Relaxed structures from a DFT study of the reaction O-H* + SiMe3(NEt2) → O-SiMe2(NEt2)* + CH4 (first ligand exchange) on α-cristobalite SiO2(101) with 4.9 single silanols per nm²

They can include metastable forms and reference structures, such as a clean host or a free molecule. Learned potentials proposed many of the starting structures, and made any amorphous part.

A slab (C7H35NO64Si33), relaxed in r2SCAN+rVV10 with the first 40 atoms held:
140
Lattice="12.8567 0 0 -2.0524 12.6918 0 0 0 27.5" pbc="T T F"
H 7.08 2.814 6
H 3.353 5.987 6
H -0.375 9.16 6
H 8.755 12.333 6
H 1.73 0.184 6.474
H 10.859 3.357 6.474
H 7.132 6.53 6.474
H 3.405 9.703 6.474
O 5.86 1.102 7.332
O 2.133 4.275 7.332
O 11.262 7.448 7.332
O 7.535 10.621 7.332
Si 6.589 2.542 7.355
Si 2.862 5.715 7.355
Si -0.866 8.888 7.355
Si 8.264 12.061 7.355
Si 2.254 0.295 7.843
O 9.267 0.518 7.773
Si 11.383 3.467 7.843
O 5.539 3.691 7.773
Si 7.656 6.64 7.843
O 1.812 6.864 7.773
Si 3.929 9.813 7.843
O 10.941 10.037 7.773
O 0 2.816 7.898
O 9.129 5.989 7.898
O 5.402 9.162 7.898
O 1.675 12.335 7.898
Si 5.232 0.017 8.345
O 2.383 1.84 8.29
Si 1.505 3.19 8.345
O 11.512 5.013 8.29
Si 10.634 6.363 8.345
O 7.785 8.186 8.29
Si 6.907 9.536 8.345
O 4.058 11.358 8.29
O 7.806 2.577 8.414
O 4.078 5.75 8.414
O 0.351 8.923 8.414
O 9.481 12.096 8.414
Si 10.776 11.239 8.849
Si 9.107 1.721 8.851
O 10.408 2.676 8.863
Si 5.377 4.892 8.855
O 6.68 5.846 8.864
Si 1.65 8.066 8.855
O 2.954 9.019 8.864
O -0.773 12.188 8.866
O 5.26 0.619 9.841
O 1.545 3.838 9.819
O 10.671 7.002 9.824
O 6.919 10.172 9.828
O 10.529 10.676 10.342
O 8.925 1.16 10.354
O 5.183 4.319 10.355
O 1.452 7.5 10.357
O 0.125 2.117 11.19
O 9.193 5.335 11.212
O 5.473 8.507 11.248
Si 4.617 0.376 11.299
Si 0.877 3.552 11.251
Si 9.994 6.742 11.259
Si 6.26 9.925 11.277
O 1.761 11.664 11.308
O 3.603 1.598 11.609
O -0.174 4.731 11.591
O 8.983 7.95 11.599
O 5.252 11.133 11.636
Si 9.408 1.376 11.885
Si 5.655 4.522 11.892
Si 1.915 7.686 11.898
Si 11.046 10.85 11.864
O -0.349 10.198 12.013
O 10.883 0.768 12.119
O 7.132 3.919 12.13
O 3.394 7.089 12.132
Si 12.435 1.116 12.35
O 9.525 2.942 12.271
O 5.767 6.087 12.275
O 1.996 9.236 12.336
O -1.672 12.408 12.283
O 5.776 0.399 12.425
O 2.03 3.578 12.385
Si 8.675 4.309 12.362
O 11.149 6.731 12.394
Si 4.939 7.469 12.379
O 7.43 9.921 12.394
Si 1.165 10.628 12.407
Si 3.353 2.717 12.75
Si -0.391 5.853 12.738
O 8.363 0.604 12.835
O 4.611 3.73 12.844
O 0.881 6.848 12.826
Si 8.749 9.064 12.752
O 10.013 10.072 12.842
Si 5.069 12.261 12.794
O -0.187 1.86 13.787
O 8.893 5.029 13.815
O 5.128 8.151 13.846
O 1.287 11.336 13.848
H 0.721 1.82 14.124
O 2.994 1.984 14.162
H -0.435 4.2 14.239
H 9.789 4.962 14.172
O -0.717 5.12 14.157
H 8.666 7.386 14.227
H 6.036 8.244 14.162
O 8.451 8.325 14.173
H 3.341 1.092 14.287
H 4.609 10.692 14.309
O 4.97 11.583 14.259
H 0.085 8.532 14.541
H 1.004 10.819 14.685
H -1.25 9.614 14.847
H 2.756 9.078 14.873
H -1.381 12.171 14.886
C -0.47 9.033 15.341
H 1.922 7.614 15.391
H 11.084 7.349 15.644
C 2.445 8.503 15.747
H 10.327 11.275 15.876
C -1.691 11.974 15.914
N 0.438 9.983 16.013
C -1.111 7.982 16.237
H 1.746 12.624 16.228
H -0.015 0.219 16.332
H 3.345 8.169 16.264
H -0.367 7.328 16.696
C 1.589 9.343 16.679
Si -0.269 11.328 16.923
H 11.153 8.441 17.03
H 2.203 10.145 17.098
C 1.087 12.608 17.099
H 2.71 0.915 17.21
H 1.258 8.729 17.527
H 1.71 12.426 17.977
H 11.115 10.215 18.612
C -0.846 10.839 18.635
H -0.072 10.297 19.183
H -1.085 11.735 19.214

A slab (C7H35NO64Si33), relaxed in r2SCAN+rVV10 with the first 40 atoms held:
140
Lattice="12.8567 0 0 -2.0524 12.6918 0 0 0 27.5" pbc="T T F"
H 7.08 2.814 6
H 3.353 5.987 6
H -0.375 9.16 6
H 8.755 12.333 6
H 1.73 0.184 6.474
H 10.859 3.357 6.474
H 7.132 6.53 6.474
H 3.405 9.703 6.474
O 5.86 1.102 7.332
O 2.133 4.275 7.332
O 11.262 7.448 7.332
O 7.535 10.621 7.332
Si 6.589 2.542 7.355
Si 2.862 5.715 7.355
Si -0.866 8.888 7.355
Si 8.264 12.061 7.355
Si 2.254 0.295 7.843
O 9.267 0.518 7.773
Si 11.383 3.467 7.843
O 5.539 3.691 7.773
Si 7.656 6.64 7.843
O 1.812 6.864 7.773
Si 3.929 9.813 7.843
O 10.941 10.037 7.773
O 0 2.816 7.898
O 9.129 5.989 7.898
O 5.402 9.162 7.898
O 1.675 12.335 7.898
Si 5.232 0.017 8.345
O 2.383 1.84 8.29
Si 1.505 3.19 8.345
O 11.512 5.013 8.29
Si 10.634 6.363 8.345
O 7.785 8.186 8.29
Si 6.907 9.536 8.345
O 4.058 11.358 8.29
O 7.806 2.577 8.414
O 4.078 5.75 8.414
O 0.351 8.923 8.414
O 9.481 12.096 8.414
Si 10.774 11.238 8.848
Si 9.108 1.721 8.852
O 10.408 2.677 8.862
Si 5.377 4.892 8.856
O 6.681 5.846 8.864
Si 1.649 8.067 8.856
O 2.955 9.017 8.864
O -0.774 12.187 8.866
O 5.273 0.627 9.836
O 1.533 3.827 9.825
O 10.673 7.004 9.823
O 6.925 10.166 9.828
O 10.515 10.67 10.336
O 8.936 1.161 10.357
O 5.181 4.332 10.362
O 1.445 7.517 10.363
O 0.121 2.114 11.228
O 9.2 5.326 11.204
Si 4.62 0.371 11.288
Si 0.876 3.547 11.266
Si 9.991 6.738 11.253
O 5.479 8.501 11.257
Si 6.265 9.92 11.275
O 1.77 11.655 11.267
O 3.602 1.59 11.594
O -0.166 4.733 11.612
O 8.967 7.937 11.588
O 5.256 11.13 11.618
Si 9.407 1.374 11.893
Si 5.648 4.524 11.903
Si 1.906 7.703 11.905
Si 11.043 10.833 11.855
O -0.344 10.191 11.972
O 10.88 0.767 12.148
O 7.13 3.931 12.134
O 3.384 7.099 12.129
O 9.518 2.94 12.281
O 5.748 6.086 12.308
O -1.68 12.386 12.285
O 5.77 0.387 12.423
Si 12.436 1.097 12.378
O 2.037 3.572 12.391
Si 8.676 4.312 12.362
O 11.143 6.736 12.39
Si 4.926 7.474 12.389
O 1.993 9.248 12.366
O 7.433 9.922 12.394
Si 1.16 10.643 12.382
Si 3.355 2.698 12.747
Si -0.396 5.866 12.746
Si 8.745 9.048 12.746
O 8.352 0.602 12.831
O 4.613 3.712 12.847
O 0.873 6.865 12.835
O 10.021 10.041 12.835
Si 5.066 12.25 12.783
O -0.168 1.798 13.832
O 8.895 5.046 13.807
O 1.252 11.396 13.802
O 5.098 8.174 13.854
H 0.752 1.789 14.135
O 3.002 1.938 14.146
H 3.29 1.017 14.212
H 9.793 4.986 14.164
O -0.737 5.151 14.172
H 8.634 7.354 14.196
H 6.002 8.223 14.193
O 8.434 8.298 14.158
H 4.748 10.603 14.245
O 4.96 11.543 14.233
H -0.413 4.251 14.296
H -0.142 8.705 14.369
H 1.022 10.852 14.648
H -1.271 9.93 14.904
H 1.881 8.461 15.223
C -0.545 9.199 15.26
H 10.82 7.68 15.543
H -1.455 12.248 15.557
H 3.209 10.558 15.843
N 0.572 9.928 15.902
C -1.249 8.163 16.125
C 1.712 9.023 16.149
H 1.855 12.687 16.144
H -0.568 7.383 16.465
H 3.823 9.037 16.508
C 2.991 9.742 16.533
H 10.534 11.151 16.632
C -1.5 11.867 16.581
H 1.463 8.282 16.92
H 11.139 8.622 16.997
Si 0.138 11.152 17.116
C 1.413 12.523 17.128
H 0.296 0.017 17.229
H 2.987 0.765 17.433
H 2.944 10.16 17.539
H 2.232 12.333 17.822
C 0.021 10.417 18.833
H -0.807 9.713 18.929
H 0.938 9.891 19.106
H -0.128 11.21 19.57

A slab (C7H35NO64Si33), relaxed in r2SCAN+rVV10 with the first 40 atoms held:
140
Lattice="12.8567 0 0 -2.0524 12.6918 0 0 0 27.5" pbc="T T F"
H 7.08 2.814 6
H 3.353 5.987 6
H -0.375 9.16 6
H 8.755 12.333 6
H 1.73 0.184 6.474
H 10.859 3.357 6.474
H 7.132 6.53 6.474
H 3.405 9.703 6.474
O 5.86 1.102 7.332
O 2.133 4.275 7.332
O 11.262 7.448 7.332
O 7.535 10.621 7.332
Si 6.589 2.542 7.355
Si 2.862 5.715 7.355
Si -0.866 8.888 7.355
Si 8.264 12.061 7.355
Si 2.254 0.295 7.843
O 9.267 0.518 7.773
Si 11.383 3.467 7.843
O 5.539 3.691 7.773
Si 7.656 6.64 7.843
O 1.812 6.864 7.773
Si 3.929 9.813 7.843
O 10.941 10.037 7.773
O 0 2.816 7.898
O 9.129 5.989 7.898
O 5.402 9.162 7.898
O 1.675 12.335 7.898
Si 5.232 0.017 8.345
O 2.383 1.84 8.29
Si 1.505 3.19 8.345
O 11.512 5.013 8.29
Si 10.634 6.363 8.345
O 7.785 8.186 8.29
Si 6.907 9.536 8.345
O 4.058 11.358 8.29
O 7.806 2.577 8.414
O 4.078 5.75 8.414
O 0.351 8.923 8.414
O 9.481 12.096 8.414
Si 9.108 1.72 8.849
Si 10.777 11.239 8.845
O 10.407 2.678 8.863
Si 5.376 4.891 8.858
O 6.68 5.845 8.864
Si 1.648 8.066 8.854
O 2.955 9.016 8.865
O -0.773 12.189 8.865
O 5.287 0.635 9.834
O 1.547 3.837 9.821
O 10.647 6.997 9.83
O 6.929 10.157 9.833
O 8.945 1.134 10.346
O 10.533 10.669 10.332
O 5.176 4.328 10.361
O 1.426 7.513 10.356
O 0.137 2.121 11.206
Si 4.649 0.354 11.286
Si 0.898 3.549 11.263
O 9.21 5.345 11.272
Si 10.005 6.754 11.289
O 5.51 8.489 11.298
Si 6.302 9.903 11.292
O 1.839 11.619 11.255
O 3.608 1.545 11.614
O -0.141 4.729 11.624
O 5.276 11.105 11.639
O 9.002 7.962 11.655
Si -1.754 10.845 11.833
Si 9.452 1.362 11.867
Si 5.666 4.491 11.899
Si 1.936 7.671 11.884
O -0.291 10.181 11.929
O 3.412 7.042 12.035
O 10.921 0.742 12.116
O 7.145 3.877 12.089
O 9.555 2.927 12.234
O -1.604 12.402 12.244
O 5.764 6.045 12.334
O 5.81 0.384 12.416
Si 12.475 1.09 12.351
O 2.061 3.551 12.387
Si 8.679 4.279 12.377
O 11.19 6.745 12.392
Si 4.939 7.429 12.389
O 2.046 9.212 12.361
O 7.475 9.934 12.4
Si 1.213 10.608 12.361
O 8.407 0.588 12.829
Si 3.37 2.67 12.753
O 4.639 3.668 12.846
Si -0.363 5.864 12.758
O 0.918 6.849 12.841
Si 8.81 9.105 12.793
O 10.086 10.095 12.839
Si 5.108 12.255 12.763
O -0.15 1.781 13.813
O 1.289 11.357 13.785
O 8.811 4.902 13.869
O 5.146 8.03 13.887
H 0.769 1.783 14.122
H 4.929 8.955 14.05
H 3.291 1.001 14.232
O 3.011 1.925 14.16
H 9.7 5.085 14.194
O -0.688 5.158 14.189
O 4.978 11.478 14.19
H -0.425 4.236 14.289
O 8.675 8.48 14.28
H 7.913 7.917 14.445
H -0.259 8.727 14.364
H 1.076 10.786 14.617
H -1.277 9.996 15.006
H 5.319 11.918 14.971
H 1.722 8.216 15.237
C -0.571 9.217 15.294
H 3.323 10.152 15.485
H -1.294 12.309 15.649
H 10.711 7.811 15.665
N 0.627 9.867 15.874
H 2.237 12.374 15.996
C 1.694 8.874 16.113
C -1.268 8.198 16.183
C 3.065 9.492 16.315
H -0.618 7.354 16.421
H 3.813 8.699 16.373
C -1.275 11.941 16.679
H 10.73 11.271 16.808
H 3.344 0.738 17.045
H 1.448 8.236 16.971
C 1.717 12.427 16.955
H 11.252 8.651 17.118
Si 0.358 11.136 17.087
H 3.125 10.07 17.239
H 0.626 0.11 17.335
H 2.465 12.318 17.742
C 0.344 10.441 18.824
H -0.477 9.74 18.983
H 1.276 9.92 19.054
H 0.238 11.25 19.551

A slab (C7H35NO64Si33), relaxed in r2SCAN+rVV10 with the first 40 atoms held:
140
Lattice="12.8567 0 0 -2.0524 12.6918 0 0 0 27.5" pbc="T T F"
H 7.08 2.814 6
H 3.353 5.987 6
H -0.375 9.16 6
H 8.755 12.333 6
H 1.73 0.184 6.474
H 10.859 3.357 6.474
H 7.132 6.53 6.474
H 3.405 9.703 6.474
O 5.86 1.102 7.332
O 2.133 4.275 7.332
O 11.262 7.448 7.332
O 7.535 10.621 7.332
Si 6.589 2.542 7.355
Si 2.862 5.715 7.355
Si -0.866 8.888 7.355
Si 8.264 12.061 7.355
Si 2.254 0.294 7.843
O 9.266 0.518 7.774
Si 11.383 3.467 7.843
O 5.539 3.691 7.774
Si 7.656 6.64 7.843
O 1.812 6.864 7.774
Si 3.929 9.813 7.843
O 10.942 10.037 7.774
O 0 2.816 7.898
O 9.129 5.989 7.898
O 5.402 9.162 7.898
O 1.675 12.335 7.898
Si 5.232 0.017 8.345
O 2.383 1.84 8.29
Si 1.505 3.19 8.345
O 11.512 5.013 8.29
Si 10.634 6.363 8.345
O 7.785 8.186 8.29
Si 6.907 9.536 8.345
O 4.058 11.358 8.29
O 7.806 2.577 8.414
O 4.078 5.75 8.414
O 0.351 8.923 8.414
O 9.48 12.096 8.414
Si 9.102 1.72 8.848
O 10.409 2.67 8.865
Si 5.379 4.892 8.852
O 6.681 5.849 8.863
Si 1.65 8.065 8.853
O 2.953 9.018 8.865
Si 10.777 11.24 8.853
O -0.774 12.19 8.866
O 5.267 0.632 9.835
O 1.545 3.806 9.837
O 10.682 7.004 9.822
O 6.925 10.172 9.828
O 8.867 1.159 10.34
O 1.451 7.486 10.349
O 5.198 4.32 10.351
O 10.548 10.69 10.356
O 9.247 5.296 11.2
O 5.483 8.5 11.243
Si 4.629 0.381 11.293
O 0.125 2.114 11.254
Si 0.91 3.533 11.291
Si 10.016 6.72 11.257
Si 6.273 9.915 11.279
O 1.772 11.667 11.277
O 3.62 1.597 11.628
O -0.129 4.726 11.63
O 8.982 7.908 11.6
O 5.264 11.116 11.648
Si 9.401 1.341 11.854
Si 5.689 4.526 11.881
Si 1.934 7.678 11.882
Si 11.057 10.839 11.885
O 10.869 0.688 11.98
O -0.326 10.211 12.036
O 7.166 3.914 12.107
O 3.408 7.064 12.106
O 9.551 2.899 12.266
Si 8.714 4.276 12.349
O 5.805 6.092 12.263
O 2.033 9.234 12.294
O 5.79 0.389 12.417
Si 12.386 1.084 12.353
O 2.063 3.552 12.423
O 11.17 6.726 12.392
Si 4.949 7.456 12.368
O 7.448 9.898 12.392
Si 1.204 10.624 12.381
O -1.694 12.387 12.358
Si 8.759 9.027 12.749
O 8.381 0.578 12.841
Si 3.404 2.713 12.784
O 4.648 3.749 12.836
Si -0.365 5.864 12.753
O 0.895 6.874 12.833
O 10.033 10.023 12.843
Si 5.077 12.251 12.798
O 12.487 1.84 13.794
O 8.929 4.999 13.801
O 5.104 8.133 13.841
O 1.392 11.324 13.821
O 3.185 2 14.224
H 9.828 4.952 14.154
O -0.692 5.16 14.188
H 8.639 7.338 14.201
H 6.004 8.255 14.166
O 8.46 8.286 14.17
H 3.504 1.094 14.303
H -0.361 4.261 14.303
H 4.495 10.751 14.332
O 4.968 11.585 14.269
H 0.034 1.347 14.518
H -0.174 8.764 14.603
H 1.14 10.818 14.666
H 2.602 8.73 14.831
H -0.721 12.567 14.9
H -1.268 10.046 15.051
H 1.5 7.477 15.408
C -0.558 9.326 15.463
C 2.214 8.238 15.725
H 10.723 7.927 15.872
C -1.049 12.533 15.943
H 10.807 12.097 15.988
N 0.555 10.088 16.064
H 2.386 12.461 16.119
H 3.048 7.729 16.208
H 0.958 0.861 16.335
C -1.286 8.37 16.398
H -0.64 7.557 16.732
C 1.597 9.244 16.681
Si 0.207 11.577 16.947
H 2.379 9.914 17.049
C 1.807 12.535 17.043
H 3.652 0.902 17.218
H 11.186 8.888 17.279
H 1.199 8.719 17.56
H 2.446 12.194 17.86
H -1.449 10.854 18.672
C -0.447 11.288 18.675
H 0.206 10.623 19.245
H -0.5 12.235 19.219

A slab (H16O64Si32), relaxed in r2SCAN+rVV10 with the first 40 atoms held:
112
Lattice="12.8567 0 0 -2.0524 12.6918 0 0 0 27.5" pbc="T T F"
H 7.08 2.814 6
H 3.353 5.987 6
H -0.375 9.16 6
H 8.755 12.333 6
H 1.73 0.184 6.474
H 10.859 3.357 6.474
H 7.132 6.53 6.474
H 3.405 9.703 6.474
O 5.86 1.102 7.332
O 2.133 4.275 7.332
O 11.262 7.448 7.332
O 7.535 10.621 7.332
Si 6.589 2.542 7.355
Si 2.862 5.715 7.355
Si -0.866 8.888 7.355
Si 8.264 12.061 7.355
Si 2.254 0.294 7.843
O 9.266 0.518 7.774
Si 11.383 3.467 7.843
O 5.539 3.691 7.774
Si 7.656 6.64 7.843
O 1.812 6.864 7.774
Si 3.929 9.813 7.843
O 10.942 10.037 7.774
O 0 2.816 7.898
O 9.129 5.989 7.898
O 5.402 9.162 7.898
O 1.675 12.335 7.898
Si 5.232 0.017 8.345
O 2.383 1.84 8.29
Si 1.505 3.19 8.345
O 11.512 5.013 8.29
Si 10.634 6.363 8.345
O 7.785 8.186 8.29
Si 6.907 9.536 8.345
O 4.058 11.358 8.29
O 7.806 2.577 8.414
O 4.078 5.75 8.414
O 0.351 8.923 8.414
O 9.48 12.096 8.414
Si 10.775 11.237 8.849
Si 9.107 1.72 8.852
O 10.408 2.676 8.863
Si 5.378 4.893 8.855
O 6.68 5.848 8.863
Si 1.65 8.066 8.854
O 2.953 9.02 8.865
O -0.774 12.187 8.866
O 5.258 0.623 9.841
O 1.533 3.826 9.826
O 10.668 7.008 9.821
O 6.925 10.18 9.822
O 10.532 10.66 10.337
O 8.931 1.152 10.353
O 5.189 4.33 10.358
O 1.451 7.509 10.359
O 0.114 2.131 11.24
O 9.205 5.335 11.215
O 5.471 8.518 11.237
Si 4.616 0.397 11.301
Si 0.873 3.561 11.27
Si 9.992 6.75 11.256
Si 6.261 9.934 11.267
O 1.737 11.693 11.305
O 3.615 1.625 11.618
O -0.16 4.755 11.61
O 8.97 7.95 11.593
O 5.25 11.141 11.615
Si 9.41 1.368 11.886
Si 5.67 4.542 11.892
Si 1.921 7.692 11.898
Si 11.039 10.835 11.861
O -0.349 10.183 12.013
O 10.882 0.753 12.131
O 7.143 3.931 12.129
O 3.4 7.095 12.121
O 9.53 2.935 12.261
O 5.781 6.108 12.275
O 2.016 9.249 12.333
O -1.668 12.392 12.264
O 5.77 0.398 12.43
Si 12.435 1.096 12.376
O 2.034 3.593 12.397
Si 8.69 4.307 12.364
O 11.15 6.756 12.386
Si 4.943 7.483 12.373
O 7.428 9.938 12.386
Si 1.163 10.62 12.368
Si -0.392 5.886 12.747
Si 8.736 9.063 12.749
O 8.353 0.603 12.83
Si 3.365 2.748 12.758
O 4.623 3.76 12.845
O 0.882 6.879 12.836
O 10.014 10.054 12.839
Si 5.065 12.254 12.786
O -0.185 1.774 13.839
O 8.911 5.014 13.818
O 5.124 8.183 13.835
O 1.293 11.354 13.819
H 0.721 1.734 14.173
O 3.022 2.032 14.18
H 9.806 4.949 14.178
O -0.745 5.178 14.171
H 6.024 8.201 14.187
O 8.392 8.329 14.159
O 4.939 11.549 14.234
H -0.357 4.314 14.347
H 8.703 7.424 14.275
H 4.785 10.599 14.254
H 3.481 1.208 14.377
H 1.199 10.815 14.607

A slab (C6H31NO64Si33), relaxed in r2SCAN+rVV10 with the first 40 atoms held:
135
Lattice="12.8567 0 0 -2.0524 12.6918 0 0 0 27.5" pbc="T T F"
H 7.08 2.814 6
H 3.353 5.987 6
H -0.375 9.16 6
H 8.755 12.333 6
H 1.73 0.184 6.474
H 10.859 3.357 6.474
H 7.132 6.53 6.474
H 3.405 9.703 6.474
O 5.86 1.102 7.332
O 2.133 4.275 7.332
O 11.262 7.448 7.332
O 7.535 10.621 7.332
Si 6.589 2.542 7.355
Si 2.862 5.715 7.355
Si -0.866 8.888 7.355
Si 8.264 12.061 7.355
Si 2.254 0.295 7.843
O 9.267 0.518 7.773
Si 11.383 3.467 7.843
O 5.539 3.691 7.773
Si 7.656 6.64 7.843
O 1.812 6.864 7.773
Si 3.929 9.813 7.843
O 10.941 10.037 7.773
O 0 2.816 7.898
O 9.129 5.989 7.898
O 5.402 9.162 7.898
O 1.675 12.335 7.898
Si 5.232 0.017 8.345
O 2.383 1.84 8.29
Si 1.505 3.19 8.345
O 11.512 5.013 8.29
Si 10.634 6.363 8.345
O 7.785 8.186 8.29
Si 6.907 9.536 8.345
O 4.058 11.358 8.29
O 7.806 2.577 8.414
O 4.078 5.75 8.414
O 0.351 8.923 8.414
O 9.481 12.096 8.414
Si 9.106 1.721 8.849
O 10.408 2.677 8.863
Si 5.377 4.888 8.854
O 6.678 5.846 8.865
Si 1.652 8.069 8.86
O 2.957 9.018 8.863
Si 10.777 11.238 8.85
O -0.774 12.19 8.865
O 5.281 0.66 9.818
O 1.531 3.826 9.828
O 10.658 7.003 9.825
O 6.904 10.16 9.833
O 8.926 1.151 10.35
O 5.181 4.286 10.342
O 10.54 10.673 10.344
O 1.466 7.548 10.382
Si 4.59 0.389 11.243
O 0.062 2.165 11.236
O 9.16 5.362 11.225
O 1.769 11.657 11.187
Si 0.862 3.574 11.268
Si 9.972 6.764 11.259
O 5.475 8.528 11.322
Si 6.256 9.947 11.293
O 3.547 1.589 11.54
O -0.142 4.792 11.606
O 8.97 7.982 11.594
O 5.254 11.168 11.622
Si 9.393 1.384 11.882
Si 5.638 4.493 11.882
Si 1.914 7.747 11.931
Si 11.053 10.869 11.867
O -0.329 10.249 12.029
O 7.12 3.908 12.143
O 10.855 0.762 12.155
O 9.521 2.954 12.242
O 5.73 6.061 12.236
O 3.379 7.126 12.187
O -1.681 12.432 12.261
O 5.732 0.432 12.387
Si 12.407 1.124 12.376
O 2.016 3.561 12.404
Si 8.662 4.315 12.363
O 11.125 6.754 12.395
Si 4.939 7.456 12.42
O 2.015 9.299 12.38
O 7.442 9.982 12.393
Si 1.189 10.694 12.367
Si 3.335 2.674 12.723
Si -0.396 5.913 12.749
Si 8.747 9.1 12.748
O 8.323 0.636 12.831
O 4.6 3.681 12.828
O 0.852 6.934 12.848
O 10.029 10.081 12.845
Si 5.023 12.297 12.759
O 1.293 11.53 13.746
O -0.21 1.81 13.839
O 8.887 5.001 13.829
O 5.172 8.031 13.92
H 3.169 0.899 14.05
O 3.037 1.862 14.108
H 0.701 1.771 14.163
H 9.797 4.974 14.156
O -0.73 5.179 14.167
H 6.086 8.211 14.177
O 8.399 8.366 14.162
O 4.825 11.583 14.182
H -0.397 4.282 14.282
H 8.707 7.459 14.274
H 1.929 11.285 14.514
H 1.001 9.121 14.975
H 3.553 9.258 15.138
H 5.327 1.403 15.345
H 7.049 1.512 15.697
H 1.782 7.741 15.738
Si 4.312 11.865 15.716
C 1.577 8.807 15.846
N 2.762 11.035 15.886
C 6.125 0.995 15.97
C 2.895 9.558 15.957
H 5.821 10.106 16.554
H 0.803 11.183 16.604
H 1.711 12.674 16.625
H 0.952 8.935 16.731
H 6.553 11.7 16.691
C 5.62 11.146 16.819
C 1.785 11.605 16.835
H 3.4 9.26 16.885
H 5.902 1.248 17.009
H 5.348 11.18 17.876
C 2.107 11.388 18.306
H 2.173 10.327 18.553
H 3.054 11.857 18.581
H 1.324 11.825 18.929

A slab (C6H31NO64Si33), relaxed in r2SCAN+rVV10 with the first 40 atoms held:
135
Lattice="12.8567 0 0 -2.0524 12.6918 0 0 0 27.5" pbc="T T F"
H 7.08 2.814 6
H 3.353 5.987 6
H -0.375 9.16 6
H 8.755 12.333 6
H 1.73 0.184 6.474
H 10.859 3.357 6.474
H 7.132 6.53 6.474
H 3.405 9.703 6.474
O 5.86 1.102 7.332
O 2.133 4.275 7.332
O 11.262 7.448 7.332
O 7.535 10.621 7.332
Si 6.589 2.542 7.355
Si 2.862 5.715 7.355
Si -0.866 8.888 7.355
Si 8.264 12.061 7.355
Si 2.254 0.295 7.843
O 9.267 0.518 7.773
Si 11.383 3.467 7.843
O 5.539 3.691 7.773
Si 7.656 6.64 7.843
O 1.812 6.864 7.773
Si 3.929 9.813 7.843
O 10.941 10.037 7.773
O 0 2.816 7.898
O 9.129 5.989 7.898
O 5.402 9.162 7.898
O 1.675 12.335 7.898
Si 5.232 0.017 8.345
O 2.383 1.84 8.29
Si 1.505 3.19 8.345
O 11.512 5.013 8.29
Si 10.634 6.363 8.345
O 7.785 8.186 8.29
Si 6.907 9.536 8.345
O 4.058 11.358 8.29
O 7.806 2.577 8.414
O 4.078 5.75 8.414
O 0.351 8.923 8.414
O 9.481 12.096 8.414
Si 9.108 1.721 8.851
O 10.408 2.678 8.863
Si 5.379 4.893 8.852
O 6.681 5.848 8.863
Si 1.65 8.065 8.855
O 2.952 9.02 8.864
Si 10.776 11.238 8.851
O -0.774 12.189 8.865
O 5.242 0.619 9.846
O 1.529 3.829 9.824
O 10.665 7.011 9.82
O 6.924 10.186 9.818
O 10.54 10.666 10.342
O 8.934 1.154 10.352
O 5.194 4.327 10.354
O 1.461 7.491 10.355
O 0.096 2.144 11.24
O 9.192 5.35 11.216
O 5.438 8.539 11.22
Si 4.59 0.402 11.307
Si 0.858 3.574 11.262
Si 9.982 6.762 11.253
Si 6.237 9.95 11.251
O 1.71 11.702 11.319
O 3.603 1.645 11.626
O -0.175 4.771 11.593
O 8.96 7.967 11.579
O 5.236 11.167 11.59
Si 9.4 1.379 11.887
Si 5.668 4.557 11.887
Si 1.918 7.699 11.896
Si 11.034 10.847 11.872
O 7.136 3.945 12.147
O -0.363 10.197 12.054
O 10.869 0.766 12.153
O 5.783 6.127 12.249
O 3.395 7.104 12.154
O 9.521 2.948 12.257
O 2.012 9.257 12.295
O -1.682 12.408 12.271
O 5.748 0.412 12.438
Si 12.423 1.111 12.381
O 2.013 3.609 12.394
Si 8.685 4.321 12.369
O 11.136 6.767 12.388
Si 4.941 7.499 12.367
O 7.397 9.951 12.378
Si 1.157 10.627 12.405
Si -0.403 5.895 12.739
Si 8.709 9.08 12.729
O 8.334 0.618 12.825
Si 3.353 2.777 12.755
O 4.612 3.787 12.842
O 0.871 6.888 12.833
O 9.98 10.075 12.834
Si 5.045 12.269 12.77
O -0.19 1.8 13.842
O 8.919 5.025 13.823
O 5.182 8.198 13.822
O 1.31 11.275 13.863
H 6.094 8.174 14.146
O 8.338 8.341 14.135
H 0.725 1.79 14.157
O 2.998 2.095 14.191
H 9.825 4.982 14.161
O -0.75 5.165 14.154
H 4.97 10.579 14.221
O 4.899 11.539 14.207
H -0.397 4.278 14.29
H 8.704 7.46 14.282
H 3.577 1.398 14.519
H -0.588 8.146 14.803
H -0.896 12.308 15.044
H 10.669 8.832 15.092
H 3.314 9.41 15.243
H 1.848 8.445 15.301
H 10.706 11.124 15.282
Si 1.338 10.864 15.48
C -1.322 8.382 15.576
C 2.341 9.322 15.728
C -1.288 11.591 15.774
H 3.007 12.675 15.774
H 11.219 7.446 16.046
N -0.257 10.59 16.026
H 3.447 0.5 16.347
C 2.099 12.357 16.292
C -0.719 9.334 16.603
H 12.392 0.377 16.76
H 2.519 9.123 16.787
C -1.747 12.339 17.019
H 0.119 8.845 17.105
H 2.372 12.126 17.323
H -1.454 9.547 17.387
H 1.141 0.173 17.485
H 10.686 11.659 17.759
